Relaxed structures from a DFT study of C on Sn's site in free-standing monolayer 1T-SnS2

They can include metastable forms and reference structures, such as a clean host or a free molecule. Learned potentials proposed many of the starting structures, and made any amorphous part.

A slab (CS72Sn35, charge +2), relaxed in r2SCAN+rVV10:
108
Lattice="21.931 0 0 -10.9655 18.9928 0 0 0 19" pbc="T T F"
S 12.766 13.654 7.625
S 10.953 10.493 7.725
S 5.423 1.109 7.841
S 10.979 4.188 7.833
S 9.121 7.34 7.802
S 12.816 7.332 7.794
S 7.293 10.53 7.785
S 14.635 10.522 7.757
S -3.651 10.567 7.835
S 3.633 10.561 7.841
S 5.475 13.74 7.837
S 9.137 13.734 7.754
S -5.503 13.753 7.803
S 12.845 1.044 7.882
S 9.125 1.054 7.856
S 7.26 4.202 7.873
S 14.696 4.178 7.888
S 5.437 7.34 7.872
S 16.497 7.337 7.864
S -0.009 10.572 7.873
S -1.846 13.755 7.85
S 1.82 13.751 7.859
S -3.709 16.919 7.866
S -0.008 16.905 7.875
S 3.683 16.907 7.901
S 7.327 16.908 7.937
S -7.398 16.956 7.874
S 10.912 17.152 7.87
S 16.588 1.05 7.96
S -1.798 7.377 7.95
S 1.794 7.375 7.955
S 3.491 4.117 8.099
S 18.449 4.109 8.092
S 20.502 0.79 8.221
S 0.015 4.197 8.191
S 1.443 0.784 8.325
C 10.951 18.754 8.806
Sn 12.753 15.644 9.047
Sn 9.128 9.455 9.236
Sn 12.798 9.451 9.215
Sn 10.941 12.574 9.163
Sn 14.628 12.615 9.208
Sn 7.325 0.013 9.328
Sn 10.984 0.007 9.338
Sn 3.743 0.075 9.285
Sn 9.143 3.169 9.308
Sn 12.82 3.158 9.323
Sn 7.307 6.328 9.317
Sn 10.973 6.308 9.271
Sn 14.639 6.31 9.312
Sn -5.478 9.493 9.28
Sn -1.836 9.532 9.349
Sn 5.466 9.497 9.29
Sn 7.275 12.616 9.257
Sn -3.66 12.67 9.298
Sn -0.007 12.684 9.325
Sn 3.643 12.666 9.311
Sn 9.077 15.716 9.308
Sn -5.493 15.81 9.318
Sn -1.834 15.838 9.334
Sn 1.824 15.837 9.347
Sn 5.466 3.217 9.402
Sn 16.5 3.166 9.427
Sn -3.641 6.362 9.414
Sn 3.641 6.378 9.422
Sn 1.823 9.533 9.352
Sn 5.468 15.806 9.365
Sn 3.693 18.99 9.38
Sn -0.005 6.412 9.513
Sn 7.364 18.977 9.463
Sn -1.729 3.284 9.823
Sn 1.734 3.31 9.851
S 12.777 11.611 10.643
S 11.039 14.747 10.635
S 11.032 18.427 10.61
S 10.971 8.443 10.704
S 7.322 8.454 10.746
S 14.607 8.457 10.73
S -5.53 11.646 10.732
S 9.154 11.6 10.682
S -7.427 14.809 10.67
S 7.288 2.093 10.795
S 10.964 2.109 10.785
S 14.643 2.096 10.835
S 9.145 5.271 10.765
S 12.794 5.273 10.766
S -3.696 8.526 10.813
S 3.686 8.52 10.821
S 1.827 11.649 10.798
S 5.494 11.605 10.756
S -1.854 11.657 10.791
S 7.315 14.687 10.79
S -3.699 14.785 10.784
S -0.018 14.79 10.802
S 3.654 14.763 10.809
S -5.591 17.926 10.793
S -1.86 17.942 10.802
S 1.837 17.938 10.821
S 3.645 2.002 10.92
S 5.5 5.297 10.855
S 16.442 5.292 10.85
S -0.006 8.556 10.874
S 5.54 17.894 10.875
S 18.312 2.035 10.971
S -1.889 5.489 11.033
S 1.898 5.502 11.05
S 9.2 17.669 11.016
S 0.001 2.555 11.375

A slab (CS72Sn35, charge +2), relaxed in r2SCAN+rVV10:
108
Lattice="21.931 0 0 -10.9655 18.9928 0 0 0 19" pbc="T T F"
S 20.045 0.902 7.641
S 12.785 13.603 7.943
S -7.28 16.873 7.939
S 10.963 16.871 7.898
S 5.436 1.088 8.012
S 9.139 1.061 8.033
S 14.626 10.503 8.049
S -5.478 13.679 8.011
S -3.651 16.894 8.033
S 12.835 1.052 8.067
S 16.561 1.054 8.132
S 7.252 4.217 8.091
S 10.968 4.212 8.059
S 14.678 4.207 8.107
S 9.113 7.368 8.093
S 12.8 7.36 8.076
S 16.478 7.358 8.133
S -3.645 10.53 8.104
S 3.638 10.535 8.15
S 7.3 10.546 8.123
S 10.941 10.525 8.073
S -1.822 13.712 8.074
S 1.832 13.709 8.111
S 5.476 13.694 8.137
S 7.294 16.79 8.128
S 0.006 16.882 8.063
S 3.667 16.872 8.094
S -1.811 7.376 8.239
S 5.436 7.357 8.16
S 0.001 10.54 8.156
S 9.134 13.776 8.158
S 3.462 4.161 8.332
S 18.42 4.202 8.313
S 1.793 7.365 8.257
S -0.041 0.853 8.404
S -0.005 4.217 8.436
C -10.517 18.271 8.762
Sn 12.831 15.66 9.316
Sn 9.14 3.165 9.514
Sn 12.81 3.156 9.533
Sn 10.964 6.314 9.536
Sn 12.783 9.466 9.531
Sn -3.643 12.647 9.531
Sn 10.94 12.619 9.534
Sn 14.629 12.604 9.478
Sn -5.434 15.758 9.454
Sn -1.803 15.819 9.526
Sn -7.103 18.889 9.477
Sn -3.592 18.985 9.497
Sn 0.031 18.99 9.521
Sn 5.455 3.187 9.576
Sn 16.477 3.153 9.618
Sn 7.306 6.325 9.582
Sn 14.618 6.315 9.573
Sn -1.839 9.533 9.634
Sn 5.478 9.503 9.609
Sn 9.13 9.472 9.569
Sn 16.438 9.491 9.565
Sn 7.286 12.637 9.61
Sn 0.005 12.674 9.578
Sn 3.649 12.661 9.603
Sn 1.831 15.83 9.557
Sn 5.451 15.807 9.601
Sn 7.369 18.899 9.598
Sn 3.684 18.978 9.557
Sn 3.657 6.383 9.704
Sn 18.246 6.376 9.69
Sn 1.829 9.535 9.656
Sn -0.024 6.442 9.79
Sn 9.014 15.801 9.752
Sn -1.812 3.357 10.05
Sn 1.725 3.392 10.106
S -9.517 18.181 10.201
S -7.338 14.819 10.894
S 11.072 14.819 10.938
S 3.593 1.922 10.997
S 7.272 2.064 10.975
S 10.951 2.096 10.982
S 14.623 2.091 11.025
S 9.13 5.24 11.01
S 12.779 5.253 11.012
S 10.967 8.422 11.014
S 14.603 8.444 11.021
S -5.508 11.643 10.995
S 9.152 11.598 11.04
S 12.8 11.618 10.97
S -3.671 14.778 10.977
S -0.013 14.793 11.025
S -5.493 17.869 10.989
S -1.838 17.936 10.986
S 1.82 17.942 11.011
S 5.476 17.932 11.042
S 9.168 17.929 10.953
S 18.291 2.03 11.11
S 5.482 5.24 11.094
S 16.421 5.268 11.096
S 7.312 8.424 11.053
S -3.697 8.511 11.1
S 3.675 8.49 11.127
S 1.82 11.648 11.086
S 5.476 11.595 11.08
S -1.848 11.656 11.055
S 7.252 14.701 11.135
S 3.632 14.777 11.059
S -0.012 8.551 11.173
S -0.036 2.182 11.307
S -1.872 5.473 11.325
S 1.859 5.483 11.359

A slab (CS72Sn35, charge +2), relaxed in r2SCAN+rVV10:
108
Lattice="21.931 0 0 -10.9655 18.9928 0 0 0 19" pbc="T T F"
S 20.019 1.034 7.654
S 18.233 4.281 7.714
S 16.38 1.03 7.791
S 0.154 4.246 7.815
S 14.612 4.211 7.849
S -1.828 7.429 7.848
S 12.757 1.034 7.918
S 7.326 4.209 7.929
S 10.97 4.199 7.906
S 3.719 4.251 7.92
S 1.854 7.422 7.894
S 5.499 7.396 7.891
S 9.152 7.36 7.887
S 12.805 7.372 7.892
S 16.444 7.414 7.874
S 7.299 10.52 7.877
S 10.989 10.514 7.905
S -0.021 10.596 7.932
S 3.642 10.574 7.917
S 9.147 13.602 7.855
S 5.475 13.71 7.93
S 7.364 16.79 7.906
S 3.627 16.866 7.915
S 9.094 1.036 7.981
S 5.424 1.069 7.996
S -3.684 10.606 7.961
S 14.617 10.582 7.963
S 1.792 13.736 7.958
S -1.888 13.759 8.017
S -0.06 16.886 7.995
S -5.55 13.79 8.092
S 12.779 13.794 8.083
S -3.765 16.906 8.093
S -7.519 16.943 8.287
S 1.411 0.951 8.606
S 10.817 17.194 8.729
Sn 20.09 3.111 8.958
Sn 18.315 0.059 9.123
Sn 16.47 3.153 9.252
Sn -3.639 6.311 9.284
Sn 14.646 6.305 9.337
Sn -0.019 6.379 9.297
Sn 9.001 15.533 9.348
Sn 10.969 0.005 9.438
Sn 14.628 0.004 9.352
Sn 5.55 3.226 9.441
Sn 9.176 3.168 9.406
Sn 12.819 3.153 9.361
Sn 7.336 6.34 9.374
Sn 10.991 6.306 9.367
Sn 3.694 6.425 9.381
Sn 9.136 9.445 9.353
Sn 12.813 9.44 9.392
Sn -1.842 9.518 9.379
Sn 1.81 9.529 9.381
Sn 5.474 9.5 9.365
Sn 16.458 9.469 9.401
Sn 10.96 12.538 9.41
Sn 7.257 12.57 9.368
Sn -0.025 12.68 9.44
Sn 3.625 12.668 9.402
Sn 1.803 15.834 9.427
Sn 5.437 15.833 9.378
Sn 7.319 0.022 9.507
Sn 3.711 0.157 9.527
Sn 1.95 3.451 9.456
Sn 14.623 12.605 9.512
Sn -3.674 12.673 9.496
Sn -1.851 15.838 9.509
Sn -5.518 15.845 9.622
Sn 12.791 15.666 9.781
S 0.413 1.725 10.307
C 10.7 17.729 10.411
S 18.402 2.106 10.645
S -1.757 5.106 10.645
S 5.61 17.975 10.746
S 14.693 2.112 10.794
S 16.504 5.226 10.758
S 9.153 5.28 10.849
S 12.828 5.258 10.823
S -3.626 8.374 10.822
S -0.019 8.437 10.822
S 7.307 8.435 10.831
S 10.965 8.413 10.836
S 14.64 8.39 10.847
S 9.091 11.536 10.833
S 7.332 2.144 10.913
S 10.999 2.121 10.873
S 3.7 2.255 10.95
S 5.494 5.332 10.865
S 1.832 5.437 10.893
S 3.661 8.487 10.855
S 12.773 11.536 10.908
S -5.479 11.553 10.94
S -1.835 11.597 10.907
S 1.818 11.611 10.879
S 5.466 11.593 10.861
S 7.264 14.723 10.882
S -0.001 14.778 10.928
S 3.658 14.78 10.875
S 1.866 17.948 10.873
S 10.807 14.558 10.955
S -3.667 14.783 11.009
S -5.584 18.012 11.04
S -1.837 17.958 10.957
S -7.294 14.694 11.127
S 9.204 18.1 11.082
S -9.807 17.658 11.346

A slab (CS72Sn35), relaxed in r2SCAN+rVV10:
108
Lattice="21.931 0 0 -10.9655 18.9928 0 0 0 19" pbc="T T F"
S 1.947 1.122 7.88
S 19.982 1.124 7.877
S 10.967 16.745 7.881
S 5.598 1.088 8.018
S 16.333 1.088 8.014
S -0.001 4.175 8.045
S 3.742 4.301 8.015
S 18.19 4.301 8.017
S 9.111 13.599 8.014
S 12.821 13.599 8.018
S 7.349 16.904 8.044
S 12.764 1.051 8.148
S 7.355 4.245 8.117
S 14.575 4.246 8.116
S -1.825 7.391 8.142
S 1.824 7.391 8.14
S 5.493 7.41 8.146
S 9.142 7.383 8.15
S 16.437 7.411 8.15
S 7.294 10.528 8.146
S 10.966 10.498 8.116
S -5.477 13.717 8.147
S 5.476 13.716 8.139
S -7.349 16.904 8.052
S -3.653 16.876 8.146
S 3.651 16.876 8.14
S 9.164 1.05 8.15
S 10.965 4.224 8.151
S 12.789 7.383 8.151
S 14.637 10.529 8.151
S -3.65 10.555 8.189
S -0.001 10.556 8.195
S 3.648 10.554 8.184
S -1.825 13.714 8.198
S 1.822 13.714 8.194
S -0.002 16.874 8.188
Sn 3.639 0.123 9.31
Sn 18.292 0.122 9.308
Sn 1.924 3.088 9.308
Sn 20.007 3.086 9.312
Sn 9.252 15.779 9.306
Sn 12.677 15.778 9.312
Sn 5.515 3.184 9.523
Sn 16.415 3.184 9.521
Sn 10.965 12.621 9.523
Sn 7.3 0.012 9.581
Sn 10.965 0.001 9.635
Sn 14.631 0.012 9.576
Sn 9.146 3.164 9.612
Sn 12.785 3.163 9.611
Sn 0 6.28 9.569
Sn 3.66 6.315 9.575
Sn 7.313 6.338 9.61
Sn 10.965 6.33 9.625
Sn 14.617 6.337 9.612
Sn 18.27 6.313 9.577
Sn -1.823 9.483 9.648
Sn 1.823 9.483 9.646
Sn 5.484 9.494 9.631
Sn 9.132 9.489 9.61
Sn 12.798 9.488 9.613
Sn 16.447 9.494 9.636
Sn 3.663 12.671 9.644
Sn 7.325 12.664 9.575
Sn 14.605 12.664 9.581
Sn 1.84 15.829 9.646
Sn -5.525 15.852 9.576
Sn 5.526 15.852 9.568
Sn -3.664 12.671 9.651
Sn 0 12.661 9.675
Sn -1.84 15.829 9.65
C -0.002 0 10.82
S -0.002 1.721 10.934
S 3.666 2.116 10.918
S 18.263 2.115 10.918
S -1.805 5.113 10.949
S 1.805 5.114 10.948
S 10.962 14.759 10.918
S 7.438 14.871 10.946
S 5.633 17.997 10.947
S -9.477 18.134 10.93
S 9.473 18.132 10.927
S 7.294 2.118 11.046
S 14.637 2.116 11.043
S 5.481 5.258 11.043
S 16.45 5.256 11.044
S 9.151 11.616 11.043
S 12.777 11.616 11.046
S -7.44 14.871 10.953
S -5.634 17.999 10.953
S 10.966 2.114 11.094
S 9.134 5.273 11.083
S 12.796 5.273 11.083
S -3.647 8.401 11.089
S 0.001 8.379 11.086
S 3.648 8.403 11.086
S 7.313 8.439 11.091
S 10.964 8.444 11.083
S 14.617 8.438 11.095
S -5.512 11.63 11.092
S -1.837 11.599 11.123
S 1.839 11.599 11.119
S 5.511 11.631 11.085
S -3.707 14.801 11.091
S 0.001 14.783 11.122
S 3.708 14.801 11.084
S -1.863 17.95 11.091
S 1.865 17.949 11.087

A slab (CS72Sn35), relaxed in r2SCAN+rVV10:
108
Lattice="21.931 0 0 -10.9655 18.9928 0 0 0 19" pbc="T T F"
S 1.912 1.067 7.906
S 5.621 1.086 7.916
S 16.318 1.079 7.923
S 20.011 1.077 7.895
S 0.001 4.221 7.937
S 9.167 1.052 8.045
S 12.766 1.052 8.046
S 3.658 4.222 8.008
S 7.33 4.232 8.025
S 10.966 4.221 8.042
S 14.602 4.231 8.025
S 18.271 4.224 8.007
S -1.823 7.402 8.001
S 1.82 7.402 8.001
S 5.488 7.393 8.029
S 9.14 7.386 8.038
S 12.79 7.386 8.039
S 16.44 7.395 8.029
S 10.964 10.548 8.035
S -3.658 10.568 8.045
S -0.002 10.57 8.041
S 3.655 10.567 8.045
S 7.31 10.559 8.042
S 14.617 10.562 8.043
S -3.653 16.882 8.047
S 3.649 16.88 8.047
S -5.494 13.726 8.074
S -1.832 13.725 8.063
S 1.828 13.724 8.063
S 5.489 13.724 8.073
S 9.144 13.744 8.063
S 12.782 13.751 8.068
S -7.377 16.828 8.064
S 7.369 16.825 8.06
S -0.001 16.888 8.069
S 10.954 17.284 8.639
Sn 3.705 0.141 9.197
Sn 18.241 0.133 9.209
Sn -1.745 3.045 9.434
Sn 1.741 3.044 9.438
Sn 7.32 0.022 9.491
Sn 10.967 0.014 9.532
Sn 14.616 0.022 9.491
Sn 5.462 3.197 9.46
Sn 9.135 3.172 9.506
Sn 12.797 3.171 9.507
Sn 16.471 3.192 9.46
Sn -3.627 6.301 9.468
Sn -0.002 6.271 9.458
Sn 3.624 6.301 9.468
Sn 7.297 6.326 9.502
Sn 10.965 6.325 9.509
Sn 14.634 6.325 9.502
Sn -5.465 9.477 9.503
Sn -1.819 9.47 9.495
Sn 1.816 9.469 9.495
Sn 5.462 9.475 9.503
Sn 9.128 9.475 9.503
Sn 12.801 9.475 9.504
Sn -7.292 12.63 9.528
Sn 7.285 12.626 9.526
Sn 10.963 12.619 9.502
Sn -3.644 12.652 9.53
Sn -0.002 12.651 9.525
Sn 3.641 12.651 9.529
Sn -5.462 15.843 9.52
Sn -1.824 15.828 9.527
Sn 1.821 15.828 9.527
Sn 5.457 15.842 9.519
Sn -9.053 15.745 9.616
Sn 9.042 15.736 9.607
C 10.949 17.855 10.291
S 3.671 2.047 10.887
S 18.26 2.049 10.889
S 7.292 2.12 10.947
S 14.638 2.119 10.949
S -1.842 5.254 10.901
S 1.84 5.253 10.902
S -0.001 8.415 10.946
S -5.614 17.985 10.872
S 5.613 17.981 10.876
S 10.965 2.123 10.986
S -0.003 2.224 10.966
S 5.481 5.271 10.957
S 9.136 5.282 10.972
S 12.794 5.282 10.972
S 16.449 5.27 10.956
S -3.655 8.433 10.955
S 3.652 8.432 10.955
S 7.306 8.441 10.97
S 10.964 8.449 10.971
S 14.623 8.441 10.97
S -5.481 11.598 10.989
S -1.828 11.595 10.982
S 1.825 11.594 10.983
S 5.477 11.596 10.989
S 9.132 11.598 10.973
S 12.794 11.599 10.974
S 7.266 14.75 11.048
S 10.959 14.706 10.998
S -7.272 14.754 11.049
S -3.66 14.783 10.994
S -0.002 14.772 10.994
S 3.656 14.78 10.994
S -1.853 17.943 10.986
S 1.853 17.942 10.985
S -9.491 17.945 11.105
S 9.451 17.965 11.094

A slab (CS72Sn35), relaxed in r2SCAN+rVV10:
108
Lattice="21.931 0 0 -10.9655 18.9928 0 0 0 19" pbc="T T F"
S 1.559 0.914 7.836
S 9.146 1.045 7.826
S 5.436 1.073 7.789
S 7.306 4.213 7.798
S 11.016 4.195 7.828
S 5.464 7.369 7.807
S 9.155 7.377 7.792
S 12.841 7.357 7.829
S 3.634 10.565 7.826
S 7.316 10.577 7.807
S 10.971 10.56 7.799
S 14.634 10.55 7.827
S -5.505 13.732 7.829
S 12.755 13.749 7.789
S -7.338 16.9 7.791
S -3.679 16.896 7.829
S 10.954 17.187 7.836
S 12.877 1.032 7.908
S 3.542 4.146 7.924
S 14.726 4.161 7.929
S 16.511 7.327 7.908
S -1.812 7.356 7.947
S 1.79 7.376 7.889
S -3.657 10.549 7.866
S -0.021 10.554 7.868
S -1.849 13.73 7.852
S 1.815 13.735 7.868
S 5.473 13.756 7.889
S 9.147 13.853 7.925
S 0.002 16.887 7.866
S 3.69 16.885 7.947
S 16.672 0.982 8.109
S 18.451 4.065 8.109
S -0.008 4.189 8.08
S 7.335 16.906 8.08
S 20.671 0.728 8.44
C -10.588 18.776 8.711
Sn 3.568 0.036 9.207
Sn 12.719 15.885 9.206
Sn 7.272 0.012 9.275
Sn 10.971 -0.001 9.325
Sn 12.839 3.148 9.34
Sn 5.469 3.175 9.273
Sn 9.151 3.162 9.266
Sn 3.65 6.344 9.315
Sn 7.319 6.327 9.254
Sn 10.989 6.318 9.267
Sn 14.659 6.3 9.341
Sn -5.479 9.494 9.326
Sn 1.826 9.506 9.32
Sn 5.478 9.5 9.265
Sn 9.147 9.492 9.255
Sn 12.803 9.488 9.267
Sn -3.676 12.675 9.315
Sn -0.014 12.671 9.324
Sn 3.647 12.659 9.32
Sn 7.297 12.66 9.316
Sn 10.951 12.671 9.274
Sn 14.592 12.69 9.276
Sn -5.518 15.849 9.285
Sn -1.848 15.84 9.315
Sn -3.61 6.298 9.439
Sn -1.835 9.503 9.359
Sn 1.819 15.831 9.359
Sn 3.707 18.971 9.439
Sn 16.538 3.114 9.482
Sn 0.011 6.35 9.456
Sn 5.473 15.81 9.457
Sn 1.77 3.208 9.607
Sn 9.072 15.856 9.609
Sn -1.651 3.123 9.758
Sn 7.438 18.863 9.758
S -9.729 18.28 10.327
S 7.3 2.114 10.728
S 5.507 5.275 10.741
S 9.147 5.272 10.724
S 7.321 8.435 10.714
S 10.974 8.436 10.724
S 9.151 11.587 10.742
S 12.786 11.615 10.728
S -7.395 14.866 10.721
S -5.605 17.965 10.721
S 3.69 2.047 10.779
S 10.959 2.114 10.769
S 12.797 5.274 10.777
S 14.615 8.446 10.769
S -3.671 8.484 10.831
S 0.014 8.501 10.839
S 3.686 8.467 10.76
S -5.524 11.65 10.765
S -1.85 11.636 10.793
S 1.819 11.613 10.783
S 5.476 11.568 10.76
S 3.612 14.731 10.84
S -3.702 14.8 10.765
S -0.036 14.778 10.793
S 11.039 14.775 10.779
S 1.783 17.931 10.831
S -1.885 17.953 10.764
S 14.63 2.101 10.879
S 16.461 5.273 10.88
S 1.918 5.396 10.906
S 7.252 14.635 10.907
S -1.815 5.383 10.992
S 5.398 17.874 10.992
S 18.355 2.066 11.05
S 0.148 2.337 11.21
S 9.016 17.697 11.211

A slab (CS72Sn35, charge +1, net moment 1 μB), relaxed in r2SCAN+rVV10:
108
Lattice="21.931 0 0 -10.9655 18.9928 0 0 0 19" pbc="T T F"
S 1.872 1.155 7.95
S 10.959 16.764 7.88
S 5.524 1.094 8.028
S 16.414 1.09 8.027
S 20.06 1.147 7.951
S 3.704 4.288 8.044
S 18.235 4.278 8.046
S 9.105 13.574 7.961
S 12.822 13.579 7.965
S 12.789 1.049 8.115
S 9.142 1.05 8.118
S -0.003 4.197 8.126
S 7.334 4.24 8.093
S 10.965 4.218 8.108
S 14.599 4.239 8.089
S 5.475 7.4 8.138
S 9.135 7.373 8.112
S 12.796 7.373 8.111
S 16.458 7.399 8.137
S 7.285 10.518 8.116
S 10.965 10.482 8.071
S 14.644 10.52 8.117
S -5.483 13.729 8.126
S 5.479 13.727 8.121
S -7.37 16.945 8.065
S -3.674 16.887 8.134
S 3.67 16.886 8.13
S 7.363 16.945 8.063
S -1.817 7.392 8.172
S 1.816 7.392 8.171
S -3.647 10.558 8.18
S -0.002 10.56 8.198
S 3.644 10.557 8.177
S -1.829 13.723 8.183
S 1.824 13.722 8.18
S -0.003 16.878 8.162
Sn 9.244 15.724 9.253
Sn 12.678 15.731 9.258
Sn 3.624 0.116 9.393
Sn 18.303 0.106 9.406
Sn 1.915 3.154 9.417
Sn 20.023 3.152 9.432
Sn 5.515 3.193 9.527
Sn 16.418 3.191 9.523
Sn 7.319 12.647 9.545
Sn 10.964 12.595 9.479
Sn 14.608 12.651 9.549
Sn 7.293 0.01 9.57
Sn 10.964 0.002 9.6
Sn 14.635 0.007 9.566
Sn 9.145 3.165 9.574
Sn 12.786 3.164 9.57
Sn -3.661 6.34 9.601
Sn 0 6.326 9.632
Sn 3.663 6.341 9.601
Sn 7.315 6.338 9.586
Sn 10.966 6.324 9.583
Sn 14.616 6.337 9.582
Sn -5.486 9.498 9.619
Sn 5.484 9.498 9.618
Sn 9.132 9.477 9.572
Sn 12.798 9.477 9.572
Sn -3.667 12.679 9.635
Sn 3.663 12.677 9.63
Sn -5.53 15.85 9.573
Sn -1.843 15.835 9.632
Sn 1.838 15.834 9.629
Sn 5.523 15.846 9.569
Sn -1.827 9.506 9.658
Sn 1.825 9.506 9.656
Sn -0.002 12.674 9.665
C -0.007 0.049 10.844
S 10.961 14.749 10.871
S -7.459 14.866 10.923
S 7.452 14.863 10.92
S -9.502 18.163 10.938
S 9.488 18.16 10.936
S -0.003 1.776 10.98
S 3.658 2.126 10.961
S 7.291 2.115 11.025
S 14.641 2.113 11.021
S 18.272 2.122 10.964
S -1.813 5.168 11.026
S 1.813 5.165 11.021
S 5.484 5.261 11.042
S 9.136 5.266 11.048
S 12.798 5.264 11.046
S 16.448 5.258 11.038
S 10.966 8.435 11.043
S 9.154 11.609 11.004
S 12.773 11.609 11.005
S -5.626 17.993 10.974
S 5.617 17.987 10.976
S 10.967 2.112 11.052
S -3.658 8.424 11.098
S -0.001 8.421 11.117
S 3.656 8.425 11.097
S 7.318 8.435 11.066
S 14.612 8.433 11.065
S -5.52 11.637 11.072
S -1.843 11.622 11.12
S 1.841 11.622 11.117
S 5.516 11.637 11.069
S -3.712 14.809 11.079
S -0.001 14.798 11.108
S 3.708 14.807 11.074
S -1.863 17.957 11.068
S 1.861 17.956 11.066

A slab (CS72Sn35, charge +1, net moment 1 μB), relaxed in r2SCAN+rVV10:
108
Lattice="21.931 0 0 -10.9655 18.9928 0 0 0 19" pbc="T T F"
S 11.288 17.266 7.834
S 1.516 0.975 7.903
S 5.51 1.053 8.036
S 10.956 10.571 8.047
S 12.798 13.685 7.97
S 9.165 1.053 8.07
S 12.823 1.053 8.115
S 3.56 4.133 8.138
S 7.305 4.217 8.052
S 10.982 4.219 8.073
S 14.651 4.208 8.131
S -1.831 7.379 8.128
S 1.806 7.374 8.11
S 5.462 7.365 8.071
S 9.138 7.39 8.055
S 12.804 7.384 8.071
S 16.461 7.376 8.114
S -3.65 10.547 8.098
S -0.004 10.548 8.105
S 14.632 10.548 8.059
S 3.645 10.554 8.088
S 7.312 10.578 8.073
S -5.461 13.716 8.076
S -1.821 13.72 8.104
S 1.829 13.72 8.109
S 5.481 13.736 8.129
S -7.19 16.896 8.057
S -3.621 16.885 8.104
S 0.015 16.883 8.107
S 3.661 16.89 8.131
S 16.489 1.042 8.193
S 19.962 1.143 8.152
S -0.014 4.22 8.162
S 18.301 4.197 8.193
S 9.144 13.867 8.168
S 7.321 16.867 8.199
C -9.903 18.541 8.677
Sn -9.09 15.743 9.367
Sn 7.393 0.002 9.548
Sn 5.482 3.196 9.521
Sn 9.154 3.179 9.526
Sn 7.311 6.338 9.52
Sn 10.97 6.336 9.528
Sn 5.469 9.49 9.536
Sn 9.135 9.498 9.521
Sn 12.792 9.496 9.516
Sn -7.291 12.641 9.511
Sn 10.949 12.668 9.508
Sn 11.001 0.006 9.567
Sn 14.637 0.005 9.62
Sn 12.809 3.172 9.571
Sn 16.469 3.157 9.647
Sn -3.655 6.332 9.617
Sn -0.017 6.335 9.611
Sn 3.633 6.329 9.558
Sn 14.626 6.328 9.571
Sn -5.479 9.488 9.56
Sn -1.825 9.488 9.578
Sn 1.825 9.49 9.567
Sn -3.632 12.64 9.562
Sn 0.01 12.652 9.571
Sn 3.647 12.653 9.574
Sn 7.282 12.651 9.575
Sn -5.416 15.789 9.561
Sn -1.791 15.818 9.576
Sn 1.833 15.826 9.582
Sn 5.445 15.838 9.619
Sn -7.078 18.973 9.568
Sn -1.807 3.152 9.723
Sn 1.72 3.194 9.724
Sn 7.355 18.983 9.719
Sn 8.962 15.828 9.844
S -9.433 18.226 10.344
S 11.061 14.86 10.934
S 3.659 2.037 10.981
S 7.299 2.109 10.981
S 10.952 2.121 11.017
S 5.484 5.268 10.999
S 9.129 5.283 10.989
S 12.774 5.294 11.022
S 3.667 8.439 11.019
S 7.312 8.445 10.988
S 10.962 8.462 10.986
S 14.602 8.468 11.013
S -5.499 11.631 11.014
S -1.824 11.606 11.04
S 1.829 11.598 11.039
S 5.475 11.576 11.029
S 9.151 11.626 10.998
S 12.788 11.646 10.964
S -7.348 14.824 10.958
S -3.641 14.759 11.04
S 0.004 14.764 11.047
S -1.81 17.941 11.038
S 9.187 17.924 11.025
S 14.6 2.119 11.078
S -0.007 2.159 11.098
S -1.84 5.33 11.105
S 1.858 5.322 11.093
S 16.429 5.298 11.076
S -3.669 8.471 11.052
S 0.006 8.454 11.053
S 3.633 14.754 11.061
S -5.437 17.907 11.065
S 1.82 17.935 11.056
S 5.454 17.918 11.11
S 18.258 2.117 11.166
S 7.217 14.68 11.162
